Relaxed structures from a DFT study of one Bi atom on free-standing monolayer h-BN with a 21.8° tilt boundary of pentagons and heptagons, with B-B bonds

They can include metastable forms and reference structures, such as a clean host or a free molecule. Learned potentials proposed many of the starting structures, and made any amorphous part.

A slab (B48BiN48, net moment 1 μB), relaxed in r2SCAN+rVV10:
97
Lattice="13.252 0 0 0 19.331 0 0 0 14" pbc="T T F"
N 3.399 9.668 4.822
N 10.029 9.667 4.811
B 4.263 8.559 4.935
B 10.891 8.56 4.947
B 10.892 10.773 4.937
N 5.636 8.952 4.981
N 12.264 8.952 5
N 5.635 10.381 4.996
N 12.264 10.381 4.994
B 4.262 10.773 4.959
B 2.006 9.664 5.085
B 8.633 9.667 5.065
N 3.772 7.268 5.156
N 10.4 7.272 5.177
B 0.029 7.982 5.225
B 6.654 7.983 5.209
N 1.439 8.303 5.23
N 8.064 8.306 5.222
N 8.064 11.03 5.214
B 0.029 11.348 5.234
B 6.653 11.35 5.217
N 3.769 12.059 5.206
N 10.4 12.065 5.157
B 2.347 7.14 5.31
B 8.974 7.145 5.32
N 1.437 11.026 5.254
B 8.972 12.191 5.3
B 4.748 6.257 5.426
N 6.16 6.606 5.398
N 12.787 6.605 5.417
B 2.346 12.184 5.362
N 6.157 12.726 5.419
N 12.787 12.726 5.425
B 11.374 13.073 5.438
B 11.375 6.261 5.452
B 4.744 13.07 5.475
B 7.092 5.533 5.65
N 1.878 5.805 5.586
N 8.504 5.811 5.602
N 8.502 13.527 5.574
B 7.089 13.802 5.647
N 4.267 4.94 5.741
B 0.467 5.528 5.653
N 1.876 13.516 5.665
B 0.465 13.793 5.702
N 10.893 14.392 5.747
B 2.831 4.735 5.813
B 9.458 4.746 5.847
N 10.894 4.946 5.777
N 4.262 14.382 5.813
B 9.455 14.595 5.804
N 6.624 4.191 5.938
N 13.25 4.186 5.945
B 2.829 14.581 5.917
N 6.619 15.142 5.938
B 5.218 3.876 5.987
B 11.845 3.882 6.02
N 13.248 15.136 6.005
B 5.214 15.451 6.032
B 11.84 15.45 6.012
N 8.975 15.904 6.146
B 0.932 3.127 6.227
B 7.558 3.141 6.237
N 2.353 3.426 6.159
N 8.979 3.439 6.203
B 7.555 16.198 6.209
N 4.756 2.538 6.28
N 11.38 2.546 6.333
N 2.349 15.881 6.314
N 4.753 16.786 6.339
N 11.373 16.792 6.281
B 3.327 2.401 6.44
B 0.933 16.154 6.377
B 9.945 16.924 6.443
B 5.666 1.4 6.484
B 12.295 1.41 6.528
N 7.075 1.79 6.534
B 9.953 2.418 6.5
N 7.075 17.546 6.514
B 5.665 17.93 6.5
N 5.125 -0.001 6.632
N 0.449 1.783 6.55
B 3.332 16.921 6.572
B 12.259 17.921 6.574
N 11.738 0.001 6.67
N 0.429 17.511 6.766
B 10.292 0.003 6.881
B 1.446 0.819 6.904
B 8.067 0.831 6.871
N 2.848 1.164 6.891
N 9.466 1.179 6.946
N 9.465 18.156 6.913
B 8.066 18.504 6.854
B 3.685 19.325 6.884
N 2.873 18.153 7.035
B 1.454 18.518 7.125
Bi 0.284 17.617 9.189

A slab (B48BiN48, net moment 1 μB), relaxed in r2SCAN+rVV10:
97
Lattice="13.252 0 0 0 19.331 0 0 0 14" pbc="T T F"
N 3.4 9.662 4.707
N 10.028 9.664 4.697
B 4.262 8.556 4.84
B 10.891 8.556 4.821
B 4.263 10.77 4.825
B 10.891 10.769 4.833
N 5.635 8.949 4.882
N 12.264 8.948 4.875
N 5.636 10.377 4.873
N 12.264 10.377 4.882
N 10.397 7.266 5.042
B 2.006 9.663 4.964
B 8.633 9.663 4.954
N 3.773 12.061 5.045
N 3.77 7.268 5.075
B 0.028 7.978 5.107
B 6.653 7.98 5.105
N 1.437 8.3 5.123
N 8.063 8.301 5.104
N 1.439 11.027 5.112
N 8.064 11.025 5.11
B 0.029 11.348 5.106
B 6.655 11.347 5.099
N 10.4 12.058 5.064
B 2.345 7.139 5.222
B 8.972 7.14 5.192
B 2.347 12.189 5.194
B 8.974 12.185 5.207
B 4.745 6.259 5.349
B 11.372 6.255 5.318
N 6.157 6.604 5.305
N 12.786 6.6 5.294
N 6.161 12.724 5.287
N 12.788 12.725 5.298
B 4.748 13.072 5.313
B 11.375 13.069 5.335
B 0.463 5.524 5.548
B 7.089 5.53 5.543
N 1.876 5.803 5.507
N 8.5 5.806 5.474
N 1.878 13.527 5.465
N 8.505 13.519 5.488
B 0.467 13.804 5.53
B 7.093 13.797 5.536
N 10.89 4.941 5.636
N 4.268 14.392 5.622
B 9.455 4.739 5.71
N 4.262 4.943 5.681
N 10.894 14.385 5.657
B 2.832 14.597 5.688
B 9.459 14.586 5.728
N 6.619 4.19 5.838
N 13.247 4.183 5.833
B 2.827 4.739 5.762
N -0.001 15.147 5.815
N 6.625 15.139 5.822
B 5.215 3.883 5.918
B 11.839 3.876 5.884
B 5.221 15.453 5.868
B 11.845 15.452 5.894
N 2.354 15.911 6.024
B 7.557 3.139 6.124
N 2.351 3.433 6.146
N 8.975 3.434 6.068
N 8.98 15.892 6.083
B 0.931 16.21 6.089
B 7.56 16.19 6.119
N 4.748 2.544 6.237
N 11.372 2.543 6.184
B 0.917 3.127 6.162
N 4.758 16.795 6.159
N 11.38 16.786 6.206
B 3.329 16.931 6.302
B 5.671 1.406 6.407
B 12.288 1.409 6.399
N 7.074 1.79 6.429
B 9.95 2.412 6.36
B 9.954 16.915 6.378
N 7.077 17.541 6.417
N 0.449 17.555 6.402
B 5.672 17.927 6.368
B 12.29 17.931 6.391
N 5.126 0.003 6.525
N 11.737 0 6.538
N 0.431 1.796 6.472
B 3.334 2.437 6.461
N 2.849 18.178 6.739
B 10.301 -0.001 6.769
B 8.071 0.828 6.759
N 9.466 1.176 6.819
N 9.468 18.153 6.827
B 1.438 18.524 6.751
B 8.072 18.5 6.758
B 3.699 19.321 6.781
B 1.391 0.822 6.949
N 2.86 1.187 6.986
Bi 2.417 1.119 9.303

A slab (B48BiN48, net moment 1 μB), relaxed in r2SCAN+rVV10:
97
Lattice="13.252 0 0 0 19.331 0 0 0 14" pbc="T T F"
N 3.395 9.666 4.515
N 10.021 9.666 4.512
B 4.258 8.559 4.644
B 10.884 8.559 4.64
B 4.258 10.772 4.644
B 10.884 10.772 4.641
N 5.63 8.951 4.692
N 12.257 8.951 4.688
N 5.63 10.38 4.693
N 12.257 10.38 4.688
B 2 9.666 4.772
B 8.626 9.666 4.772
N 3.766 7.269 4.872
N 10.392 7.27 4.87
B 0.022 7.982 4.917
B 6.648 7.982 4.921
N 1.432 8.303 4.926
N 8.058 8.304 4.928
N 1.432 11.028 4.927
N 8.058 11.027 4.929
B 0.022 11.349 4.918
B 6.648 11.349 4.923
N 3.766 12.062 4.874
N 10.392 12.061 4.871
B 2.34 7.143 5.019
B 8.966 7.144 5.02
B 2.34 12.189 5.021
B 8.966 12.187 5.022
B 4.741 6.26 5.149
B 11.367 6.26 5.144
N 6.153 6.606 5.117
N 12.78 6.605 5.111
N 6.153 12.725 5.119
N 12.78 12.726 5.112
B 11.367 13.071 5.146
B 4.741 13.071 5.152
N 1.871 5.807 5.3
N 8.497 5.81 5.305
N 1.871 13.524 5.303
N 8.497 13.521 5.307
B 0.459 5.53 5.355
B 7.085 5.533 5.364
B 0.459 13.801 5.357
B 7.085 13.798 5.367
B 2.824 4.74 5.541
B 9.45 4.743 5.544
N 4.26 4.944 5.472
N 10.886 4.945 5.469
N 4.26 14.387 5.476
N 10.886 14.386 5.471
B 2.824 14.59 5.545
B 9.45 14.588 5.546
N 13.242 4.188 5.643
N 13.242 15.143 5.646
B 5.21 3.881 5.719
B 11.837 3.881 5.711
N 6.616 4.192 5.658
N 6.616 15.139 5.661
B 5.21 15.45 5.722
B 11.837 15.45 5.713
B 0.924 3.134 5.936
B 7.55 3.14 5.95
N 2.345 3.433 5.896
N 8.971 3.437 5.902
N 2.345 15.898 5.9
N 8.971 15.894 5.903
B 0.924 16.197 5.939
N 4.747 2.543 6.023
N 11.372 2.545 6.018
B 7.55 16.191 5.951
N 4.747 16.788 6.026
N 11.372 16.786 6.019
B 5.658 1.404 6.217
B 12.281 1.405 6.208
N 0.439 1.786 6.244
B 3.319 2.412 6.193
B 9.945 2.415 6.193
B 3.319 16.919 6.197
B 9.945 16.916 6.193
N 0.439 17.545 6.247
B 5.658 17.927 6.218
B 12.282 17.926 6.209
N 7.067 1.79 6.252
N 7.067 17.542 6.253
N 5.11 0 6.357
N 11.733 0 6.352
B 3.67 0 6.593
B 10.292 0 6.587
B 1.434 0.834 6.62
B 8.063 0.83 6.583
N 9.462 1.177 6.645
N 9.462 18.155 6.644
B 1.433 18.497 6.625
B 8.063 18.501 6.584
N 2.839 1.175 6.655
N 2.839 18.156 6.658
Bi 0.776 0 9.488

A slab (B48BiN48, net moment 1 μB), relaxed in r2SCAN+rVV10:
97
Lattice="13.252 0 0 0 19.331 0 0 0 14" pbc="T T F"
Bi 0.808 0.861 5.565
N 3.401 9.671 6.268
N 10.025 9.67 6.264
B 4.265 8.564 6.396
B 10.888 8.564 6.399
N 5.637 8.956 6.45
N 12.261 8.957 6.444
N 12.261 10.384 6.441
B 4.263 10.777 6.409
B 10.888 10.777 6.396
B 2.007 9.67 6.533
B 8.632 9.67 6.538
N 5.636 10.384 6.457
N 3.773 7.275 6.627
N 10.397 7.277 6.645
N 10.396 12.062 6.641
B 0.027 7.992 6.681
B 6.654 7.989 6.689
N 1.438 8.309 6.686
N 8.063 8.31 6.701
N 1.437 11.027 6.702
N 8.063 11.029 6.702
B 0.027 11.348 6.691
B 6.653 11.351 6.698
N 3.771 12.062 6.657
B 2.348 7.151 6.776
B 8.972 7.152 6.801
B 2.346 12.187 6.811
B 8.971 12.188 6.8
B 4.748 6.268 6.914
B 11.372 6.272 6.93
N 6.16 6.614 6.889
N 12.784 6.619 6.89
N 6.158 12.723 6.909
N 12.784 12.719 6.904
B 4.745 13.069 6.947
B 11.371 13.066 6.937
B 0.465 5.549 7.128
N 1.878 5.815 7.058
N 8.503 5.82 7.099
N 1.876 13.515 7.116
N 8.501 13.518 7.1
N 4.268 4.952 7.24
B 7.091 5.542 7.15
B 0.463 13.787 7.175
B 7.089 13.795 7.164
B 2.834 4.75 7.291
B 9.454 4.756 7.345
N 10.891 4.958 7.269
N 4.265 14.38 7.29
N 10.889 14.376 7.279
B 9.454 14.581 7.348
N 6.623 4.203 7.447
N 13.245 4.209 7.42
B 2.829 14.581 7.367
B 5.219 3.889 7.497
B 11.839 3.895 7.5
N 6.621 15.133 7.467
N 13.244 15.12 7.486
B 5.215 15.443 7.537
B 11.841 15.434 7.535
B 0.936 3.158 7.621
N 2.354 3.434 7.619
B 7.555 3.149 7.745
N 8.976 3.451 7.709
N 2.35 15.883 7.732
N 8.975 15.888 7.708
N 0.444 1.764 7.819
N 4.758 2.553 7.802
N 11.375 2.558 7.814
B 0.925 16.173 7.782
B 7.554 16.187 7.754
N 4.753 16.779 7.846
N 11.374 16.773 7.832
B 12.255 1.394 7.912
B 3.332 2.412 7.945
B 5.665 1.407 8.002
N 7.074 1.797 8.041
B 9.947 2.425 7.989
B 3.325 16.912 8.013
B 9.948 16.91 7.994
N 7.073 17.54 8.049
B 5.662 17.925 8.02
B 12.289 17.906 8.009
N 0.435 17.515 8.067
N 11.735 19.328 8.116
N 5.12 0.003 8.15
B 1.469 0.795 8.186
B 1.447 18.499 8.28
B 3.676 0.004 8.375
B 10.295 -0.001 8.359
B 8.068 0.832 8.36
N 2.85 1.182 8.398
N 9.468 1.178 8.413
N 2.845 18.159 8.435
N 9.466 18.156 8.428
B 8.067 18.503 8.366

A slab (B48BiN48, net moment 1 μB), relaxed in r2SCAN+rVV10:
97
Lattice="13.252 0 0 0 19.331 0 0 0 14" pbc="T T F"
Bi 8.752 0.003 5.189
N 3.435 9.665 6.657
N 10.061 9.665 6.658
B 4.298 8.559 6.788
B 10.924 8.559 6.787
N 5.671 8.951 6.836
N 12.297 8.951 6.835
N 5.671 10.38 6.836
N 12.297 10.38 6.835
B 4.298 10.772 6.787
B 10.924 10.772 6.786
B 2.041 9.665 6.918
B 8.667 9.665 6.919
N 3.806 7.27 7.02
N 10.432 7.27 7.019
N 3.806 12.061 7.019
N 10.432 12.061 7.017
B 0.062 7.983 7.066
B 6.688 7.983 7.068
N 1.472 8.304 7.074
N 8.098 8.304 7.076
N 1.472 11.027 7.074
N 8.098 11.027 7.075
B 0.062 11.348 7.065
B 6.688 11.348 7.067
B 2.38 7.144 7.169
B 9.007 7.144 7.17
B 2.38 12.187 7.168
B 9.007 12.188 7.168
B 4.781 6.261 7.299
B 11.407 6.261 7.297
N 6.194 6.607 7.266
N 12.819 6.607 7.264
N 6.194 12.724 7.264
N 12.819 12.724 7.262
B 4.781 13.07 7.297
B 11.407 13.071 7.295
B 0.499 5.534 7.513
B 7.125 5.534 7.516
N 1.911 5.81 7.455
N 8.537 5.809 7.456
N 1.911 13.521 7.454
N 8.537 13.522 7.454
B 0.499 13.798 7.511
B 7.125 13.798 7.514
N 4.3 4.947 7.627
N 10.926 4.945 7.624
N 4.3 14.385 7.625
N 10.926 14.386 7.622
B 2.864 4.745 7.697
B 9.49 4.743 7.697
B 2.864 14.587 7.695
B 9.49 14.588 7.695
N 0.03 4.193 7.807
N 6.656 4.194 7.813
N 0.03 15.138 7.805
N 6.656 15.138 7.811
B 5.251 3.884 7.874
B 11.876 3.883 7.871
B 5.251 15.448 7.872
B 11.876 15.449 7.869
B 0.964 3.14 8.098
B 7.59 3.141 8.107
N 2.385 3.438 8.053
N 9.011 3.437 8.058
N 2.385 15.893 8.052
N 9.011 15.895 8.056
B 0.964 16.191 8.097
B 7.59 16.19 8.105
N 4.787 2.547 8.179
N 11.412 2.546 8.179
N 4.787 16.785 8.177
N 11.412 16.785 8.177
B 3.359 2.416 8.345
B 3.359 16.915 8.343
B 5.697 1.406 8.371
B 12.322 1.405 8.367
N 0.48 1.79 8.399
N 7.106 1.792 8.413
B 9.985 2.416 8.354
B 9.985 16.916 8.352
N 0.48 17.542 8.398
N 7.106 17.54 8.412
B 5.697 17.925 8.37
B 12.322 17.926 8.366
N 5.148 0 8.504
N 11.772 0 8.508
B 3.706 0 8.732
B 10.334 0 8.749
B 1.476 0.83 8.726
B 8.104 0.83 8.738
B 1.476 18.502 8.726
B 8.104 18.501 8.737
N 2.875 1.176 8.789
N 9.503 1.178 8.811
N 2.875 18.155 8.788
N 9.503 18.153 8.81

A slab (B48BiN48, net moment 1 μB), relaxed in r2SCAN+rVV10:
97
Lattice="13.252 0 0 0 19.331 0 0 0 14" pbc="T T F"
Bi 2.443 0.302 5.465
N 3.4 9.685 6.376
N 10.027 9.683 6.364
B 4.265 8.579 6.503
B 10.89 8.577 6.505
B 4.264 10.787 6.539
B 10.892 10.788 6.514
N 5.638 8.968 6.553
N 12.263 8.968 6.557
N 5.638 10.396 6.574
N 12.265 10.395 6.563
N 3.773 7.293 6.748
B 2.01 9.68 6.666
B 8.637 9.682 6.652
N 10.396 7.294 6.762
B 0.027 8.005 6.808
B 6.655 8.006 6.807
N 1.438 8.324 6.818
N 8.065 8.326 6.821
N 8.067 11.035 6.834
B 6.656 11.353 6.841
N 3.772 12.063 6.834
N 10.401 12.069 6.786
B 2.347 7.169 6.907
B 8.973 7.169 6.924
N 1.439 11.029 6.866
B 0.029 11.35 6.851
B 4.749 6.289 7.034
N 6.16 6.633 7.016
N 12.783 6.635 7.015
B 2.349 12.18 7.008
B 8.976 12.19 6.951
B 11.37 6.289 7.054
N 6.161 12.718 7.089
N 12.787 12.715 7.094
B 11.376 13.063 7.116
B 0.462 5.562 7.248
N 1.876 5.838 7.189
N 8.502 5.842 7.232
B 4.749 13.057 7.154
N 4.268 4.969 7.341
B 7.092 5.566 7.283
N 8.507 13.512 7.279
B 2.83 4.768 7.373
N 10.888 4.979 7.397
N 1.879 13.494 7.366
B 0.466 13.77 7.409
B 7.096 13.783 7.355
N 13.242 4.221 7.519
B 9.454 4.777 7.474
N 4.269 14.353 7.545
N 10.894 14.367 7.477
B 9.46 14.572 7.536
N 2.35 3.433 7.589
B 5.223 3.91 7.583
B 11.837 3.91 7.615
N 6.624 4.226 7.576
B 2.833 14.55 7.639
N 2.841 1.075 7.702
B 3.34 2.403 7.675
B 0.916 3.138 7.671
N 6.628 15.115 7.675
N 13.247 15.099 7.734
B 11.844 15.424 7.743
N 4.762 2.549 7.787
N 8.974 3.469 7.825
B 5.224 15.416 7.768
B 1.398 0.751 7.854
N 0.422 1.793 7.888
N 11.371 2.574 7.918
B 7.557 3.167 7.852
N 8.981 15.879 7.89
B 7.563 16.174 7.933
B 5.677 1.407 8.007
B 12.28 1.419 8.025
N 2.354 15.85 8.014
B 0.926 16.152 8.027
N 11.377 16.769 8.003
N 7.074 1.807 8.116
B 9.949 2.44 8.091
N 4.763 16.758 8.05
B 9.953 16.91 8.148
B 5.68 17.91 8.138
B 3.695 19.29 8.108
N 5.142 19.326 8.127
N 11.742 0.007 8.214
B 3.334 16.888 8.2
N 0.433 17.506 8.24
N 7.083 17.532 8.188
B 12.289 17.914 8.151
B 1.439 18.507 8.25
B 8.071 0.841 8.436
N 2.847 18.186 8.423
B 10.305 0.012 8.452
N 9.467 1.187 8.498
N 9.471 18.17 8.535
B 8.075 18.512 8.464

A slab (B48BiN48, net moment 1 μB), relaxed in r2SCAN+rVV10:
97
Lattice="13.252 0 0 0 19.331 0 0 0 14" pbc="T T F"
Bi 2.014 -0.002 5.191
N 3.382 9.665 6.658
N 10.008 9.665 6.658
B 4.245 8.559 6.788
B 10.871 8.559 6.788
N 5.618 8.951 6.836
N 12.244 8.951 6.837
N 5.618 10.38 6.836
N 12.244 10.38 6.836
B 4.245 10.772 6.787
B 10.871 10.772 6.788
B 1.987 9.665 6.92
B 8.614 9.665 6.919
N 3.753 7.27 7.019
N 10.379 7.27 7.021
N 3.753 12.061 7.019
N 10.379 12.061 7.02
B 0.009 7.983 7.068
B 6.635 7.983 7.067
N 1.419 8.304 7.076
N 8.045 8.304 7.075
N 1.419 11.027 7.076
N 8.045 11.027 7.075
B 0.009 11.348 7.068
B 6.635 11.348 7.067
B 2.328 7.144 7.17
B 8.954 7.144 7.17
B 2.328 12.187 7.17
B 8.954 12.187 7.169
B 4.728 6.261 7.297
B 11.354 6.261 7.3
N 6.14 6.607 7.265
N 12.767 6.607 7.267
N 6.14 12.724 7.264
N 12.767 12.724 7.266
B 4.728 13.07 7.297
B 11.354 13.07 7.299
B 0.446 5.534 7.516
B 7.072 5.534 7.514
N 1.858 5.81 7.457
N 8.484 5.81 7.456
N 1.858 13.522 7.456
N 8.484 13.521 7.455
B 0.446 13.797 7.515
B 7.072 13.798 7.513
N 4.247 4.946 7.625
N 10.873 4.947 7.628
N 4.247 14.386 7.624
N 10.873 14.385 7.626
B 2.811 4.743 7.698
B 9.437 4.745 7.698
B 2.811 14.588 7.697
B 9.437 14.586 7.697
N 6.603 4.193 7.808
N 13.229 4.194 7.813
N 6.603 15.138 7.807
N 13.23 15.137 7.813
B 5.197 3.883 7.872
B 11.824 3.884 7.875
B 5.197 15.448 7.871
B 11.824 15.447 7.874
B 0.911 3.141 8.108
B 7.537 3.14 8.099
N 2.332 3.437 8.059
N 8.958 3.438 8.055
N 2.332 15.894 8.058
N 8.958 15.893 8.053
B 0.911 16.19 8.107
B 7.537 16.191 8.098
N 4.733 2.546 8.18
N 11.36 2.547 8.18
N 4.733 16.785 8.179
N 11.36 16.784 8.179
B 9.932 2.416 8.345
B 9.932 16.915 8.345
B 5.643 1.405 8.368
B 12.27 1.406 8.372
N 0.427 1.792 8.414
N 7.053 1.79 8.4
B 3.307 2.416 8.353
B 3.307 16.915 8.353
N 0.427 17.539 8.414
N 7.053 17.541 8.399
B 5.643 17.926 8.367
B 12.27 17.925 8.371
N 5.094 0 8.508
N 11.721 0 8.505
B 3.655 0 8.748
B 10.279 0 8.733
B 1.425 0.83 8.737
B 8.049 0.83 8.727
B 1.425 18.501 8.737
B 8.049 18.502 8.727
N 2.824 1.178 8.809
N 9.448 1.176 8.789
N 2.824 18.153 8.809
N 9.448 18.155 8.789

A slab (B48BiN48, net moment 1 μB), relaxed in r2SCAN+rVV10:
97
Lattice="13.252 0 0 0 19.331 0 0 0 14" pbc="T T F"
Bi 0.772 -0.001 4.514
N 2.836 1.175 7.338
N 2.836 18.155 7.342
B 3.667 -0.001 7.404
B 10.289 -0.001 7.411
B 1.43 0.833 7.372
B 8.059 0.829 7.413
N 9.458 1.176 7.351
N 9.458 18.154 7.356
B 1.43 18.497 7.376
B 8.059 18.501 7.416
N 5.106 0 7.641
N 11.729 0 7.645
N 0.435 1.786 7.749
N 7.064 1.789 7.742
N 7.064 17.542 7.749
B 5.654 1.404 7.778
B 12.278 1.405 7.786
B 3.316 2.412 7.798
B 9.941 2.415 7.8
B 3.316 16.919 7.806
B 9.941 16.916 7.809
N 0.435 17.544 7.755
B 5.654 17.927 7.783
B 12.278 17.926 7.791
N 4.743 2.543 7.969
N 11.368 2.545 7.975
B 7.547 3.14 8.043
N 4.743 16.788 7.977
N 11.368 16.787 7.984
B 0.92 3.134 8.055
N 2.341 3.433 8.094
N 8.968 3.437 8.089
N 2.341 15.899 8.104
N 8.968 15.895 8.101
B 0.92 16.197 8.064
B 7.547 16.192 8.053
B 5.207 3.881 8.272
B 11.833 3.881 8.281
N 6.612 4.193 8.333
N 13.239 4.189 8.348
N 6.612 15.139 8.345
B 5.207 15.451 8.283
B 11.833 15.451 8.291
B 2.82 4.741 8.449
B 9.447 4.744 8.447
N 13.239 15.143 8.359
N 4.256 4.944 8.517
N 10.882 4.945 8.522
N 4.256 14.388 8.53
N 10.882 14.387 8.534
B 2.82 14.591 8.461
B 9.447 14.588 8.459
B 0.455 5.53 8.636
B 7.081 5.533 8.626
B 0.455 13.802 8.647
B 7.081 13.799 8.639
N 1.867 5.807 8.69
N 8.493 5.81 8.686
N 1.867 13.525 8.702
N 8.493 13.522 8.698
B 4.737 6.26 8.841
B 11.364 6.26 8.847
N 6.15 6.607 8.874
N 12.776 6.606 8.881
N 6.149 12.725 8.885
N 12.776 12.726 8.891
B 4.737 13.072 8.854
B 11.363 13.071 8.858
B 2.337 7.143 8.972
B 8.963 7.144 8.972
B 2.337 12.189 8.982
B 8.963 12.188 8.981
N 3.762 7.27 9.118
N 10.388 7.27 9.122
B 0.018 7.982 9.077
B 6.644 7.983 9.072
N 1.428 8.304 9.068
N 8.054 8.304 9.066
N 1.428 11.028 9.073
N 8.054 11.027 9.072
B 0.018 11.35 9.083
B 6.644 11.349 9.079
N 3.762 12.062 9.13
N 10.388 12.061 9.132
B 1.996 9.665 9.225
B 8.623 9.665 9.225
B 4.254 8.558 9.35
N 5.627 8.951 9.302
N 12.253 8.951 9.307
N 5.627 10.38 9.306
N 12.253 10.38 9.31
B 10.88 8.559 9.355
B 4.254 10.772 9.356
B 10.88 10.772 9.359
N 3.391 9.665 9.482
N 10.017 9.665 9.486

A slab (B48BiN48, net moment 1 μB), relaxed in r2SCAN+rVV10:
97
Lattice="13.252 0 0 0 19.331 0 0 0 14" pbc="T T F"
N 2.83 1.179 5.192
N 9.454 1.177 5.215
N 2.83 18.154 5.188
N 9.454 18.156 5.212
B 3.661 0.001 5.252
B 10.286 0.001 5.27
B 1.431 0.831 5.265
B 8.056 0.83 5.277
B 1.431 18.501 5.262
B 8.056 18.502 5.274
N 5.1 0 5.494
N 11.727 0 5.497
B 5.65 1.405 5.637
B 12.276 1.406 5.633
N 0.434 1.792 5.592
N 7.059 1.79 5.606
B 3.313 16.916 5.645
N 0.434 17.54 5.586
N 7.06 17.542 5.601
B 5.65 17.926 5.633
B 12.276 17.926 5.629
B 3.313 2.416 5.652
B 9.939 2.416 5.661
B 9.939 16.915 5.655
N 4.74 2.546 5.826
N 11.367 2.547 5.826
N 4.74 16.785 5.82
N 11.367 16.785 5.82
B 0.918 3.141 5.899
B 7.543 3.14 5.908
N 2.339 3.436 5.948
N 2.339 15.894 5.94
N 8.965 15.893 5.946
B 0.918 16.19 5.891
B 7.543 16.191 5.901
N 8.965 3.438 5.953
B 5.204 3.882 6.136
B 11.831 3.883 6.132
B 5.204 15.449 6.128
B 11.831 15.447 6.125
N 6.609 4.193 6.199
N 13.236 4.194 6.194
N 6.609 15.138 6.192
N 13.236 15.137 6.186
B 2.818 4.743 6.31
B 9.444 4.744 6.31
B 2.818 14.588 6.301
B 9.444 14.586 6.302
N 4.253 4.945 6.383
N 10.88 4.946 6.38
N 4.253 14.386 6.374
N 10.88 14.385 6.372
B 0.453 5.533 6.491
B 7.078 5.533 6.494
N 1.865 13.522 6.542
N 8.49 13.521 6.543
B 0.453 13.797 6.483
B 7.078 13.798 6.486
N 1.865 5.809 6.55
N 8.49 5.81 6.551
B 4.734 6.26 6.709
B 11.361 6.261 6.707
N 6.147 6.607 6.742
N 12.773 6.607 6.739
N 6.147 12.724 6.735
N 12.773 12.724 6.733
B 4.734 13.071 6.702
B 11.361 13.07 6.7
B 2.334 7.144 6.835
B 8.96 7.144 6.836
B 2.334 12.188 6.829
B 8.96 12.187 6.83
B 0.016 7.983 6.936
B 6.641 7.983 6.937
N 1.426 8.304 6.928
N 8.051 8.304 6.929
N 1.426 11.027 6.924
N 8.051 11.027 6.926
B 0.016 11.349 6.932
B 6.642 11.349 6.934
N 3.759 7.27 6.986
N 10.386 7.27 6.985
N 3.759 12.062 6.98
N 10.386 12.061 6.979
B 1.994 9.666 7.082
B 8.62 9.666 7.084
B 4.251 8.559 7.216
B 10.878 8.559 7.215
N 5.624 8.951 7.167
N 12.251 8.951 7.166
N 5.624 10.38 7.165
N 12.251 10.38 7.164
B 4.251 10.773 7.213
B 10.878 10.773 7.212
N 3.388 9.666 7.343
N 10.015 9.666 7.344
Bi 2.091 19.318 8.812

A slab (B48BiN48, net moment 1 μB), relaxed in r2SCAN+rVV10:
97
Lattice="13.252 0 0 0 19.331 0 0 0 14" pbc="T T F"
Bi 2.111 19.328 5.183
N 3.388 9.655 6.653
N 10.015 9.655 6.653
B 4.251 8.549 6.794
B 10.878 8.549 6.794
N 5.624 8.942 6.838
N 12.25 8.942 6.839
N 5.624 10.37 6.824
N 12.251 10.37 6.825
B 4.251 10.763 6.772
B 10.878 10.762 6.772
B 1.994 9.656 6.914
B 8.62 9.656 6.914
N 3.759 7.262 7.036
N 10.386 7.263 7.037
B 0.016 11.341 7.049
B 6.641 11.341 7.048
N 3.759 12.054 6.992
N 10.386 12.053 6.993
B 0.016 7.975 7.077
B 6.641 7.975 7.076
N 1.426 8.296 7.082
N 8.051 8.296 7.081
N 1.426 11.019 7.059
N 8.051 11.019 7.058
B 2.334 12.18 7.144
B 8.96 12.18 7.144
B 2.334 7.136 7.185
B 8.96 7.137 7.185
N 6.147 12.718 7.236
N 12.773 12.718 7.238
B 4.734 6.254 7.317
B 11.361 6.255 7.319
N 6.147 6.6 7.282
N 12.773 6.6 7.284
B 4.734 13.064 7.266
B 11.361 13.063 7.268
N 1.865 13.516 7.425
N 8.49 13.515 7.424
B 0.453 5.527 7.536
B 7.078 5.527 7.534
N 1.865 5.803 7.477
N 8.49 5.804 7.477
B 0.453 13.791 7.484
B 7.078 13.792 7.482
N 4.253 4.94 7.647
N 10.88 4.941 7.649
N 4.253 14.38 7.591
N 10.88 14.379 7.593
B 2.818 4.737 7.719
B 9.444 4.739 7.719
B 2.818 14.582 7.664
B 9.444 14.581 7.664
N 6.609 4.187 7.829
N 13.236 4.188 7.833
N 6.609 15.132 7.775
N 13.236 15.132 7.781
B 5.204 15.442 7.84
B 11.83 15.441 7.843
B 5.204 3.876 7.891
B 11.831 3.877 7.894
N 2.339 15.888 8.028
N 8.965 15.887 8.022
B 0.918 3.134 8.124
B 7.544 3.133 8.117
N 2.339 3.43 8.078
N 8.965 3.431 8.074
B 0.917 16.183 8.079
B 7.543 16.184 8.07
N 4.74 2.538 8.194
N 11.367 2.539 8.194
N 4.74 16.778 8.154
N 11.367 16.777 8.153
B 3.313 16.907 8.329
B 9.939 16.907 8.319
B 5.65 1.396 8.374
B 12.277 1.397 8.377
N 0.434 1.783 8.422
N 7.06 1.781 8.41
B 3.313 2.407 8.368
B 9.939 2.408 8.36
N 0.434 17.531 8.393
N 7.059 17.533 8.379
B 5.65 17.918 8.351
B 12.276 17.917 8.354
N 5.1 19.321 8.504
N 11.727 19.321 8.499
B 1.431 0.819 8.74
B 8.056 0.819 8.73
B 1.431 18.49 8.726
B 8.056 18.491 8.714
B 3.661 19.32 8.746
B 10.286 19.32 8.727
N 2.83 1.166 8.817
N 9.455 1.165 8.795
N 2.83 18.141 8.796
N 9.454 18.144 8.772
